Relaxed structures: Pbcn V2C(111) on P21/c HfO2(11-1)

1 cell of V2C(111) on 1 of HfO2(11-1), with [10-1] along [101]; the film is strained by +0.6% and −3.0% in the plane and +1.1% along its normal. The learned potential PET-MAD placed the film on the substrate, for up to three pairs of terminations. DFT then relaxed up to 6 Å on each side of the interface, with the rest of the substrate held and the rest of the film rigid, and the same atoms of each slab alone.

The interface (16 C, 24 Hf, 48 O and 32 V atoms), relaxed in r2SCAN+rVV10:
120
Lattice="6.7011 0 0 3.2166 6.506 0 0 0 43.2" pbc="T T F"
O 4.355 2.137 6.79
O 1.394 1.304 7.236
O 6.086 4.485 7.335
O 5.948 0.157 7.74
Hf 6.097 2.254 7.685
O 3.078 4.288 7.898
Hf 4.458 5.872 7.959
Hf 2.988 2.244 8.221
Hf 7.857 5.16 8.246
O 3.2 0.106 8.744
O 7.709 3.191 8.948
O 4.912 2.403 9.28
O 4.22 6.134 9.921
O 8.156 5.437 10.303
O 2.738 2.02 10.521
Hf 6.169 6.36 10.845
O 5.993 4.32 11
Hf 7.93 3.392 11.084
Hf 4.686 2.76 11.273
O 6.627 1.845 11.387
Hf 9.644 6.339 11.55
O 3.189 4.167 11.849
O 4.452 0.744 12.058
O 4.879 6.458 12.428
O 7.72 3.814 13.098
O 4.93 3.023 13.468
O 9.41 6.116 13.677
Hf 2.956 3.932 13.986
O 2.761 1.908 14.127
Hf 4.698 1.02 14.246
Hf 1.467 0.35 14.418
O 6.621 5.967 14.537
Hf 6.426 3.943 14.678
O 6.673 1.759 14.987
O 4.452 4.853 15.196
O 8.363 4.062 15.566
O 4.503 1.417 16.236
O 1.714 0.626 16.606
O 6.194 3.72 16.815
Hf 6.441 1.535 17.125
O 9.462 6.017 17.265
Hf 4.698 5.129 17.384
Hf 8.168 4.459 17.556
O 3.404 3.57 17.676
Hf 3.209 1.546 17.816
O 6.673 5.868 18.126
O 1.235 2.456 18.334
O 5.147 1.665 18.705
O 4.503 5.526 19.374
O 8.413 4.717 19.754
O 2.976 1.328 19.959
Hf 6.445 5.648 20.253
O 6.246 3.631 20.476
Hf 1.469 2.721 20.579
Hf 4.954 2.059 20.703
O 6.866 1.165 20.782
Hf 3.21 5.651 20.938
O 3.456 3.456 21.287
O 4.718 0.051 21.471
O 5.141 5.879 21.803
O 8.01 2.953 22.609
O 5.137 2.264 22.939
O 2.99 5.346 23.06
Hf 3.221 3.181 23.419
Hf 5.005 0.253 23.645
O 6.89 5.22 23.765
Hf 4.945 6.015 23.808
O 3.067 1.164 24.063
O 7.03 1.062 24.317
Hf 6.7 3.237 24.348
O 4.721 4.104 24.626
O 1.973 3.424 25.045
V 1.857 1.539 25.858
V 6.441 0.337 26.125
V 6.932 6.385 26.496
V 4.738 4.732 26.571
C 6.664 4.403 26.697
C 4.984 1.406 26.754
V 8.63 4.249 26.922
V 6.436 2.61 27.487
C 1.731 2.382 27.635
C 3.296 5.609 27.612
V 3.714 2.296 27.923
V 1.521 0.454 28.175
V 5.407 0.192 28.578
V 6.599 4.992 28.839
V 3.722 4.718 29.323
V 1.619 2.865 29.578
C 3.581 2.788 29.849
C 5.191 6.002 29.826
V 5.552 2.617 30.021
V 3.377 0.879 30.386
C 5.361 0.709 30.536
C 6.972 3.977 30.548
V 0.63 0.626 30.799
V 8.425 5.282 31.008
V 5.582 5.025 31.5
V 3.516 3.31 31.785
V 7.387 3.048 32.282
V 5.262 1.178 32.49
C 8.836 4.379 32.727
C 7.216 1.116 32.771
V 2.481 0.949 32.94
V 3.561 5.711 33.307
C 3.913 2.29 33.439
C 5.546 5.534 33.418
V 7.512 5.483 33.719
V 5.354 3.613 33.914
V 2.546 3.378 34.398
V 7.084 1.576 34.789
V 4.325 1.404 35.163
V 5.426 5.988 35.347
C 5.762 2.69 35.736
C 7.358 6.027 35.768
V 7.245 4.051 35.942
V 9.324 5.835 35.863
V 4.421 3.925 36.32
C 0.951 0.477 36.407
V 2.303 1.984 36.502
C 2.445 3.955 36.507

The strained slab of Pbcn V2C(111) alone (16 C and 32 V atoms), relaxed in r2SCAN+rVV10:
48
Lattice="6.7011 0 0 3.2166 6.506 0 0 0 24" pbc="T T F"
V 1.885 1.242 6.717
V 9.606 6.473 6.862
V 6.798 6.202 7.37
C 4.993 1.123 7.498
C 6.6 4.241 7.515
V 4.662 4.452 7.552
V 8.516 4.174 7.959
V 6.421 2.392 8.188
C 1.699 2.248 8.385
C 3.272 5.485 8.463
V 3.69 2.16 8.615
V 1.528 0.294 8.931
V 5.389 0.069 9.383
V 6.556 4.833 9.66
V 3.704 4.565 10.157
V 1.572 2.682 10.343
C 3.541 2.626 10.597
C 5.168 5.874 10.631
V 5.516 2.468 10.778
V 3.363 0.73 11.157
C 5.341 0.566 11.332
C 6.943 3.809 11.339
V 0.606 0.495 11.595
V 8.389 5.13 11.795
V 5.55 4.87 12.288
V 3.484 3.154 12.573
V 7.355 2.893 13.07
V 5.23 1.022 13.277
C 2.103 4.224 13.515
C 0.483 0.961 13.558
V 2.449 0.794 13.728
V 3.529 5.555 14.095
C 3.881 2.135 14.227
C 5.514 5.378 14.205
V 7.48 5.327 14.507
V 5.322 3.458 14.701
V 2.514 3.223 15.186
V 7.052 1.421 15.577
V 4.293 1.248 15.951
V 5.394 5.833 16.135
C 5.73 2.535 16.523
C 7.326 5.872 16.556
V 7.213 3.895 16.73
V 9.293 5.679 16.651
V 4.389 3.769 17.108
C 0.919 0.322 17.195
V 2.271 1.829 17.289
C 2.413 3.8 17.295

The interface (16 C, 24 Hf, 48 O and 32 V atoms), relaxed in r2SCAN+rVV10:
120
Lattice="6.7011 0 0 3.2166 6.506 0 0 0 43.2" pbc="T T F"
O 4.355 2.137 6.574
O 1.394 1.304 7.021
O 6.086 4.485 7.12
O 5.948 0.157 7.524
Hf 6.097 2.254 7.47
O 3.078 4.288 7.683
Hf 4.458 5.872 7.744
Hf 2.988 2.244 8.005
Hf 7.857 5.16 8.03
O 3.2 0.106 8.528
O 7.709 3.191 8.732
O 4.912 2.403 9.065
O 4.22 6.134 9.705
O 8.156 5.437 10.088
O 2.738 2.02 10.305
Hf 6.169 6.36 10.629
O 5.993 4.32 10.784
Hf 7.93 3.392 10.868
Hf 4.686 2.76 11.058
O 6.627 1.845 11.171
Hf 9.644 6.339 11.335
O 3.189 4.167 11.633
O 4.452 0.744 11.842
O 4.879 6.458 12.213
O 7.72 3.814 12.882
O 4.93 3.023 13.252
O 9.41 6.116 13.461
Hf 2.956 3.932 13.771
O 2.761 1.908 13.911
Hf 4.698 1.02 14.031
Hf 1.467 0.35 14.202
O 6.621 5.967 14.322
Hf 6.426 3.943 14.462
O 6.673 1.759 14.772
O 4.452 4.853 14.98
O 8.363 4.062 15.351
O 4.503 1.417 16.02
O 1.714 0.626 16.391
O 6.194 3.72 16.599
Hf 6.441 1.535 16.909
O 9.462 6.017 17.049
Hf 4.698 5.129 17.169
Hf 8.168 4.459 17.34
O 3.404 3.57 17.46
Hf 3.209 1.546 17.6
O 6.673 5.868 17.91
O 1.235 2.456 18.119
O 5.147 1.665 18.489
O 4.503 5.526 19.158
O 8.402 4.738 19.539
O 2.981 1.321 19.742
Hf 6.435 5.654 20.066
Hf 1.474 2.725 20.32
O 6.24 3.642 20.274
O 6.865 1.162 20.507
Hf 4.959 2.046 20.48
Hf 3.199 5.67 20.729
O 3.476 3.479 21.03
O 4.714 0.051 21.298
O 5.125 5.923 21.651
O 8.029 2.89 22.314
O 5.178 2.228 22.661
O 2.987 5.365 22.848
Hf 3.26 3.191 23.131
Hf 5.055 0.249 23.516
O 6.868 5.219 23.548
Hf 4.921 6.044 23.651
O 3.095 1.156 23.787
Hf 6.67 3.241 23.957
O 6.945 1.02 24.232
O 4.691 4.138 24.336
O 1.968 3.49 24.63
V 3.478 1.211 25.696
V 6.43 1.327 26.148
C 4.898 0.002 26.192
C 6.505 3.375 26.3
V 1.733 3.379 26.421
V 4.571 3.581 26.532
C 4.612 5.525 26.942
V 6.621 5.319 26.967
C 3.137 2.252 27.237
V 9.395 5.504 27.423
V 1.67 0.863 27.701
V 4.516 1.116 28.093
V 6.543 2.837 28.388
V 2.743 3.111 28.933
V 4.829 4.953 29.063
C 1.25 1.817 29.377
C 2.866 5.047 29.368
V 7.582 5.217 29.502
V 6.541 0.432 29.91
C 4.561 0.609 30.064
C 6.164 3.869 30.064
V 2.596 0.679 30.322
V 4.73 2.55 30.553
V 7.55 2.821 31.023
V 2.926 4.529 31.334
V 5.748 4.779 31.802
V 4.665 0.151 32.026
C 2.7 0.213 32.269
C 4.311 3.456 32.273
V 0.729 0.387 32.446
V 2.885 2.118 32.838
C 7.609 2.294 32.985
C 9.232 5.548 32.987
V 5.651 2.368 33.272
V 7.784 4.229 33.442
V 3.898 4.462 33.95
V 5.97 6.233 34.218
V 8.824 6.449 34.717
V 1.053 1.826 34.934
C 7.341 5.121 35.134
C 5.816 1.822 35.326
V 3.836 1.998 35.388
V 5.889 3.784 35.584
C 3.953 3.867 36.04
V 2.012 3.969 35.973
C 2.325 0.77 36.059
V 4.109 5.822 36.158
V 6.86 6.074 36.696

The strained slab of Pbcn V2C(111) alone (16 C and 32 V atoms), relaxed in r2SCAN+rVV10:
48
Lattice="6.7011 0 0 3.2166 6.506 0 0 0 25.6" pbc="T T F"
V 3.472 1.422 7.28
V 6.256 1.706 7.798
C 4.828 0.257 7.899
C 6.421 3.663 7.91
V 8.374 3.543 8.006
V 4.492 3.771 8.297
V 6.568 5.521 8.616
C 4.576 5.695 8.631
C 3.045 2.41 8.814
V 9.342 5.722 9.023
V 1.561 1.06 9.266
V 4.431 1.336 9.744
V 6.481 3.055 10.016
V 2.619 3.321 10.5
V 4.744 5.158 10.72
C 1.162 2.004 10.982
C 2.777 5.247 10.98
V 7.505 5.422 11.142
V 6.461 0.637 11.533
C 4.481 0.81 11.698
C 6.092 4.07 11.695
V 2.507 0.885 11.936
V 4.652 2.749 12.164
V 7.48 3.018 12.644
V 2.845 4.722 12.953
V 5.667 4.973 13.421
V 4.584 0.345 13.646
C 2.619 0.406 13.889
C 4.231 3.65 13.893
V 0.648 0.58 14.066
V 2.804 2.311 14.457
C 7.528 2.488 14.605
C 9.151 5.741 14.606
V 5.57 2.561 14.891
V 7.703 4.422 15.061
V 3.817 4.655 15.57
V 5.889 6.426 15.837
V 5.526 0.137 16.336
V 7.674 2.019 16.554
C 7.26 5.315 16.753
C 5.735 2.015 16.945
V 3.755 2.191 17.008
V 5.808 3.977 17.203
V 8.632 4.162 17.592
C 2.244 0.963 17.678
C 3.872 4.06 17.66
V 4.029 6.016 17.777
V 6.779 6.267 18.315

The interface (16 C, 24 Hf, 48 O and 32 V atoms), relaxed in r2SCAN+rVV10:
120
Lattice="6.7011 0 0 3.2166 6.506 0 0 0 43.2" pbc="T T F"
O 4.355 2.137 6.579
O 1.394 1.304 7.025
O 6.086 4.485 7.124
O 5.948 0.157 7.528
Hf 6.097 2.254 7.474
O 3.078 4.288 7.687
Hf 4.458 5.872 7.748
Hf 2.988 2.244 8.009
Hf 7.857 5.16 8.034
O 3.2 0.106 8.532
O 7.709 3.191 8.737
O 4.912 2.403 9.069
O 4.22 6.134 9.709
O 8.156 5.437 10.092
O 2.738 2.02 10.309
Hf 6.169 6.36 10.633
O 5.993 4.32 10.788
Hf 7.93 3.392 10.872
Hf 4.686 2.76 11.062
O 6.627 1.845 11.175
Hf 9.644 6.339 11.339
O 3.189 4.167 11.638
O 4.452 0.744 11.846
O 4.879 6.458 12.217
O 7.72 3.814 12.886
O 4.93 3.023 13.257
O 9.41 6.116 13.465
Hf 2.956 3.932 13.775
O 2.761 1.908 13.915
Hf 4.698 1.02 14.035
Hf 1.467 0.35 14.206
O 6.621 5.967 14.326
Hf 6.426 3.943 14.466
O 6.673 1.759 14.776
O 4.452 4.853 14.985
O 8.363 4.062 15.355
O 4.503 1.417 16.024
O 1.714 0.626 16.395
O 6.194 3.72 16.604
Hf 6.441 1.535 16.913
O 9.462 6.017 17.054
Hf 4.698 5.129 17.173
Hf 8.168 4.459 17.345
O 3.404 3.57 17.464
Hf 3.209 1.546 17.605
O 6.673 5.868 17.914
O 1.235 2.456 18.123
O 5.147 1.665 18.494
O 4.503 5.526 19.163
O 8.415 4.74 19.529
O 2.978 1.311 19.747
Hf 6.437 5.636 20.069
O 6.24 3.612 20.188
Hf 1.48 2.732 20.276
Hf 4.969 2.022 20.485
O 6.903 1.16 20.575
Hf 3.193 5.664 20.756
O 3.484 3.474 21.005
O 4.712 0.031 21.289
O 5.154 5.771 21.69
O 7.995 3.137 22.252
O 5.239 2.268 22.665
O 2.957 5.482 22.902
Hf 3.258 3.184 23.076
O 3.062 1.193 23.423
Hf 5.038 0.37 23.643
Hf 4.886 6.194 23.653
Hf 6.768 3.208 23.911
O 6.872 5.338 23.984
O 4.717 4.114 24.231
O 6.976 1.119 24.264
O 2.034 3.463 24.614
C 4.924 0.415 26.026
V 6.857 5.485 26.003
V 4.706 3.778 26.105
C 6.626 3.499 26.185
V 1.936 3.433 26.464
V 6.485 1.608 26.63
C 1.764 1.478 26.837
C 3.329 4.822 26.926
V 3.706 1.492 27.142
V 4.811 6.085 27.41
V 8.696 5.888 27.792
V 6.596 4.099 28.186
V 3.74 3.849 28.703
V 1.608 1.981 28.86
C 3.592 1.913 29.107
C 5.215 5.163 29.125
V 5.583 1.748 29.257
V 3.426 0.022 29.645
C 8.615 6.352 29.796
C 6.993 3.093 29.852
V 3.878 6.287 30.074
V 8.441 4.421 30.3
V 5.606 4.14 30.797
V 3.542 2.453 31.067
V 7.412 2.183 31.563
V 5.288 0.311 31.762
C 0.545 0.242 32.025
C 2.149 3.502 32.031
V 2.511 0.064 32.205
V 3.576 4.84 32.587
C 3.931 1.417 32.716
C 5.552 4.669 32.758
V 7.512 4.597 33.033
V 5.374 2.736 33.194
V 2.577 2.491 33.706
V 0.466 0.684 33.987
V 4.384 0.494 34.411
V 5.401 5.112 34.733
C 5.828 1.822 34.88
C 7.376 5.064 35.007
V 2.661 4.901 35.206
V 7.28 3.114 35.32
V 4.421 2.845 35.805
C 2.487 3.037 35.831
C 4.104 6.167 35.83
V 2.29 1.087 35.956
V 6.19 0.821 36.492
V 7.334 6.116 36.659

The strained slab of Pbcn V2C(111) alone (16 C and 32 V atoms), relaxed in r2SCAN+rVV10:
48
Lattice="6.7011 0 0 3.2166 6.506 0 0 0 24" pbc="T T F"
C 6.682 3.409 6.683
V 6.829 5.378 6.681
C 4.917 0.359 6.822
V 4.709 3.501 6.914
V 1.889 3.312 7.208
C 1.755 1.346 7.414
V 6.481 1.541 7.352
C 3.344 4.692 7.477
V 3.682 1.4 7.823
V 4.767 5.988 8.05
V 8.72 5.781 8.386
V 6.568 4.032 8.786
V 3.74 3.752 9.307
V 1.586 1.913 9.484
C 3.572 1.831 9.775
C 5.2 5.084 9.77
V 5.566 1.666 9.89
V 6.624 6.444 10.287
C 8.595 6.265 10.418
C 6.971 3.017 10.476
V 3.854 6.201 10.707
V 8.411 4.338 10.933
V 5.584 4.061 11.433
V 3.515 2.377 11.711
V 7.39 2.107 12.198
V 5.266 0.236 12.397
C 0.522 0.166 12.66
C 2.127 3.426 12.666
V 5.705 6.495 12.84
V 3.554 4.765 13.222
C 3.909 1.342 13.351
C 5.53 4.593 13.393
V 7.49 4.522 13.668
V 5.351 2.661 13.829
V 2.555 2.415 14.341
V 0.444 0.608 14.622
V 4.362 0.418 15.046
V 5.379 5.037 15.368
C 5.806 1.747 15.516
C 7.354 4.989 15.642
V 2.639 4.825 15.841
V 7.258 3.038 15.955
V 4.399 2.77 16.44
C 2.465 2.962 16.466
C 4.082 6.091 16.465
V 2.268 1.011 16.591
V 6.168 0.746 17.127
V 7.312 6.04 17.294
